Relaxed structures from a DFT study of the step O-H* + SiMe3(NMe2) → O-SiMe3* + HNMe2 on dried amorphous SiO2, with strained, exposed Si and 1.4 free OH per nm²

They can include metastable forms, forms that only their symmetry keeps from distorting, and reference structures, such as a clean host or a free molecule. Many lattices were held, and may come from another functional. Learned potentials proposed many of the starting structures, and made any amorphous part.

A slab (3 C, 16 H, 58 O and 30 Si atoms), relaxed in r2SCAN+rVV10 with the first 34 atoms held:
107
Lattice="12.0481 0 0 -0.1842 12.0409 0 0 0 23" pbc="T T F"
H 6.495 8.504 4.75
H 5.891 4.253 4.939
H 1.397 2.37 4.971
H 11.44 11.547 4.986
O 0.269 11.59 5.368
O 0.771 2.226 5.683
O 8.161 3.645 5.842
H 10.634 4.226 5.962
Si 6.606 3.958 6.186
Si 6.571 8.685 6.199
Si 0.771 0.764 6.404
O 7.192 10.182 6.494
H 2.94 4.14 6.634
Si 9.444 3.98 6.777
O 7.549 7.546 6.842
O 5.076 8.57 6.836
O 5.941 2.668 6.898
O 2.237 0.405 6.96
O 6.488 5.182 7.231
O 9.145 0.083 7.454
O 11.695 0.874 7.534
O 9.067 5.368 7.56
O 3.884 10.753 7.625
O 9.703 2.679 7.701
Si 7.654 6.183 7.718
Si 7.948 10.878 7.75
Si 3.326 0.06 8.096
Si 10.2 1.178 8.051
Si 4.285 9.267 8.062
O 8.806 9.659 8.397
O 2.968 8.441 8.585
O 6.863 11.426 8.851
O 5.329 9.28 9.312
O 2.308 11.819 9.435
Si 2.979 4.295 8.104
O 3.08 5.888 8.265
O 4.487 1.139 8.401
Si 5.339 2.505 8.384
O 4.332 3.695 8.76
O 1.741 3.649 8.954
O 7.397 6.402 9.305
O 6.594 2.639 9.395
Si 2.869 7.039 9.351
O 10.456 1.072 9.62
O 1.41 6.794 10.015
Si 9.111 9.529 10.027
O 9.166 3.246 10.289
O 4.102 7.118 10.415
Si 7.066 11.621 10.433
Si 7.731 2.519 10.51
Si 1.369 3.325 10.513
O 9.02 7.998 10.535
O 10.524 10.175 10.473
O 8.11 0.938 10.624
O 11.809 3.154 10.627
Si 10.453 2.297 10.669
Si 5.053 8.418 10.706
Si 7.745 7.007 10.766
O 7.952 10.338 10.838
Si 2.028 0.297 10.911
O 2.102 1.938 10.971
O 0.308 11.927 11.246
O 6.46 7.871 11.278
O 1.777 4.629 11.43
O 5.785 11.92 11.391
Si 1.198 6.17 11.501
O 4.314 9.385 11.763
Si 11.336 10.768 11.757
O 7.208 2.986 11.939
O 8.083 5.902 11.904
O 2.821 11.638 12.005
O 10.205 1.596 12.084
O 11.725 6.132 12.064
O 0.224 9.566 12.305
O 1.936 7.306 12.43
Si 3.602 10.431 12.772
O 10.25 11.33 12.891
Si 6.25 0.078 13.027
Si 9.319 0.518 12.971
O 7.684 11.705 13.074
Si 1.189 8.576 13.164
Si 7.525 2.651 13.499
Si 8.272 5.687 13.525
H 0.043 2.259 13.596
O 2.464 9.554 13.619
O 4.847 11.168 13.616
O 6.243 1.578 13.73
Si 11.423 6.325 13.676
H 1.76 2.631 13.833
O 9.815 6.131 13.874
O 8.807 1.742 13.989
O 7.844 4.167 14.035
O 0.07 7.784 14.104
H 7.297 7.573 14.227
C 0.815 2.439 14.351
O 7.252 6.624 14.363
O 0.152 5.2 14.495
H 0.937 1.518 14.931
Si 0.356 3.867 15.455
H 10.002 3.318 15.655
H 2.66 4.495 16.089
C 10.811 3.546 16.354
C 1.739 4.261 16.631
H 10.512 4.415 16.948
H 10.908 2.695 17.036
H 1.948 3.416 17.294
H 1.491 5.123 17.258

A slab (3 C, 16 H, 58 O and 30 Si atoms), relaxed in rev-vdW-DF2 with the first 34 atoms held:
107
Lattice="12.0481 0 0 -0.1842 12.0409 0 0 0 23" pbc="T T F"
H 6.495 8.504 4.75
H 5.891 4.253 4.939
H 1.397 2.37 4.971
H 11.44 11.547 4.986
O 0.269 11.59 5.368
O 0.771 2.226 5.683
O 8.161 3.645 5.842
H 10.634 4.226 5.962
Si 6.606 3.958 6.186
Si 6.571 8.685 6.199
Si 0.771 0.764 6.404
O 7.192 10.182 6.494
H 2.94 4.14 6.634
Si 9.444 3.98 6.777
O 7.549 7.546 6.842
O 5.076 8.57 6.836
O 5.941 2.668 6.898
O 2.237 0.405 6.96
O 6.488 5.182 7.231
O 9.145 0.083 7.454
O 11.695 0.874 7.534
O 9.067 5.368 7.56
O 3.884 10.753 7.625
O 9.703 2.679 7.701
Si 7.654 6.183 7.718
Si 7.948 10.878 7.75
Si 3.326 0.06 8.096
Si 10.2 1.178 8.051
Si 4.285 9.267 8.062
O 8.806 9.659 8.397
O 2.968 8.441 8.585
O 6.863 11.426 8.851
O 5.329 9.28 9.312
O 2.308 11.819 9.435
Si 2.963 4.29 8.106
O 3.024 5.897 8.248
O 4.494 1.141 8.423
Si 5.342 2.519 8.4
O 4.334 3.721 8.786
O 1.722 3.622 8.955
O 7.384 6.387 9.319
O 6.608 2.66 9.408
Si 2.848 7.038 9.366
O 10.458 1.066 9.635
Si 9.122 9.519 10.035
O 1.385 6.817 10.058
O 9.174 3.263 10.328
O 4.107 7.088 10.42
Si 1.387 3.32 10.54
O 9.049 7.974 10.544
O 10.545 10.173 10.475
Si 7.06 11.613 10.45
Si 7.729 2.532 10.552
O 8.11 0.938 10.674
Si 10.462 2.292 10.701
O 11.818 3.167 10.673
Si 5.053 8.405 10.717
Si 7.755 6.99 10.787
Si 2.044 0.29 10.932
O 7.952 10.32 10.86
O 2.138 1.938 11.008
O 6.469 7.87 11.31
O 0.313 11.93 11.276
O 5.769 11.903 11.422
O 1.82 4.628 11.457
Si 1.204 6.164 11.553
O 4.298 9.358 11.79
Si 11.346 10.751 11.787
O 8.092 5.881 11.936
O 7.186 3.007 11.984
O 2.836 11.63 12.039
O 10.231 1.584 12.13
O 11.724 6.11 12.131
O 0.238 9.535 12.327
O 1.963 7.286 12.5
Si 3.604 10.412 12.82
O 10.254 11.298 12.937
Si 9.322 0.503 13.011
Si 6.248 0.061 13.071
O 7.685 11.673 13.124
Si 1.196 8.56 13.23
Si 7.513 2.652 13.551
Si 8.251 5.696 13.577
H 0.066 2.214 13.687
O 2.467 9.551 13.699
O 4.854 11.138 13.68
O 6.225 1.571 13.781
Si 11.421 6.307 13.757
H 1.794 2.616 13.905
O 8.809 1.739 14.038
O 9.798 6.141 13.954
O 7.823 4.172 14.112
H 7.226 7.601 14.214
O 0.072 7.778 14.186
C 0.851 2.407 14.437
O 7.204 6.647 14.39
O 0.145 5.174 14.588
H 0.995 1.481 15.022
Si 0.381 3.833 15.556
H 10.023 3.238 15.796
H 2.696 4.513 16.155
C 10.845 3.488 16.486
C 1.784 4.255 16.717
H 10.539 4.361 17.085
H 10.975 2.637 17.175
H 2.024 3.401 17.373
H 1.528 5.112 17.36

A slab (3 C, 16 H, 58 O and 30 Si atoms), relaxed in PBEsol with the first 34 atoms held:
107
Lattice="12.0481 0 0 -0.1842 12.0409 0 0 0 23" pbc="T T F"
H 6.495 8.504 4.75
H 5.891 4.253 4.939
H 1.397 2.37 4.971
H 11.44 11.547 4.986
O 0.269 11.59 5.368
O 0.771 2.226 5.683
O 8.161 3.645 5.842
H 10.634 4.226 5.962
Si 6.606 3.958 6.186
Si 6.571 8.685 6.199
Si 0.771 0.764 6.404
O 7.192 10.182 6.494
H 2.94 4.14 6.634
Si 9.444 3.98 6.777
O 7.549 7.546 6.842
O 5.076 8.57 6.836
O 5.941 2.668 6.898
O 2.237 0.405 6.96
O 6.488 5.182 7.231
O 9.145 0.083 7.454
O 11.695 0.874 7.534
O 9.067 5.368 7.56
O 3.884 10.753 7.625
O 9.703 2.679 7.701
Si 7.654 6.183 7.718
Si 7.948 10.878 7.75
Si 3.326 0.06 8.096
Si 10.2 1.178 8.051
Si 4.285 9.267 8.062
O 8.806 9.659 8.397
O 2.968 8.441 8.585
O 6.863 11.426 8.851
O 5.329 9.28 9.312
O 2.308 11.819 9.435
Si 3.055 4.283 8.12
O 3.115 5.888 8.257
O 4.484 1.137 8.395
Si 5.379 2.47 8.395
O 4.432 3.712 8.807
O 1.822 3.614 8.961
O 7.367 6.387 9.308
O 6.694 2.383 9.351
Si 2.859 7.03 9.358
O 10.394 1.047 9.636
O 1.383 6.769 10.003
Si 9.119 9.489 10.015
O 9.158 3.215 10.353
O 4.087 7.098 10.438
O 10.57 10.1 10.378
O 11.817 3.187 10.519
Si 1.39 3.32 10.516
O 9.023 7.955 10.53
Si 7.044 11.565 10.469
Si 7.73 2.485 10.571
Si 10.494 2.287 10.694
Si 5.025 8.418 10.715
Si 7.715 7 10.774
Si 1.997 0.281 10.915
O 8.158 0.874 10.947
O 7.963 10.297 10.853
O 2.083 1.924 11.018
O 0.267 11.903 11.199
O 6.443 7.888 11.292
O 5.723 11.877 11.37
O 1.784 4.621 11.451
Si 1.168 6.157 11.511
Si 11.272 10.753 11.707
O 4.26 9.368 11.776
O 7 3.092 11.852
O 8.029 5.889 11.916
O 2.764 11.616 12.028
O 10.361 1.609 12.131
O 11.689 6.084 12.084
O 1.892 7.316 12.431
O 0.138 9.575 12.363
Si 9.159 0.545 12.728
O 10.061 11.297 12.697
Si 3.536 10.403 12.8
Si 6.172 0.048 13.038
Si 1.117 8.564 13.191
O 7.574 11.64 13.156
Si 7.338 2.7 13.414
Si 8.19 5.698 13.549
O 4.77 11.146 13.649
O 6.085 1.597 13.657
O 8.663 1.811 13.732
Si 11.376 6.276 13.706
O 2.401 9.533 13.662
O 9.755 6.093 13.897
H 0.139 2.107 14.001
O 7.656 4.194 14.029
O 0.015 7.747 14.138
H 1.827 2.626 14.287
O 7.21 6.683 14.394
H 7.43 7.628 14.401
O 0.087 5.144 14.545
C 0.859 2.423 14.776
H 1.004 1.578 15.472
H 9.891 3.249 15.691
Si 0.233 3.928 15.679
C 10.611 3.613 16.444
H 2.434 4.753 16.487
H 10.198 4.527 16.904
C 1.461 4.522 16.951
H 10.688 2.846 17.235
H 1.101 5.434 17.458
H 1.63 3.752 17.724
